Relaxed surfaces of PtCr2O8 (C2/m)

Miller indices refer to the conventional cell with roughly a = 8.4 Å, b = 5.5 Å, c = 6.0 Å, beta = 88.5°. A slab's termination, or an adsorbate's site, needn't be the most stable one. Unless it was free, the lattice is the bulk crystal's, which may come from another functional.

A (001) slab (4 Cr, 16 O and 2 Pt atoms), relaxed in r2SCAN+D4:
22
Lattice="5.0348 0 0 2.0167 4.6132 0 0 0 26.1373" pbc="T T F"
O 1.968 1.288 7.145
Cr 2.546 1.666 8.536
O 4.119 1.044 8.634
O 2.606 3.356 8.634
O 1.621 1.061 9.783
Pt 7.05 4.613 10.041
O 5.429 3.552 10.301
O 4.429 1.255 11.44
O 2.924 3.556 11.44
Cr 4.497 2.942 11.539
O 5.052 3.305 12.948
O 1.886 1.234 13.189
Cr 2.44 1.597 14.598
O 4.014 0.983 14.698
O 2.508 3.284 14.698
O 1.509 0.987 15.836
Pt 6.939 4.54 16.097
O 5.317 3.478 16.354
O 4.332 1.182 17.503
O 2.818 3.495 17.503
Cr 4.392 2.873 17.601
O 4.97 3.251 18.992
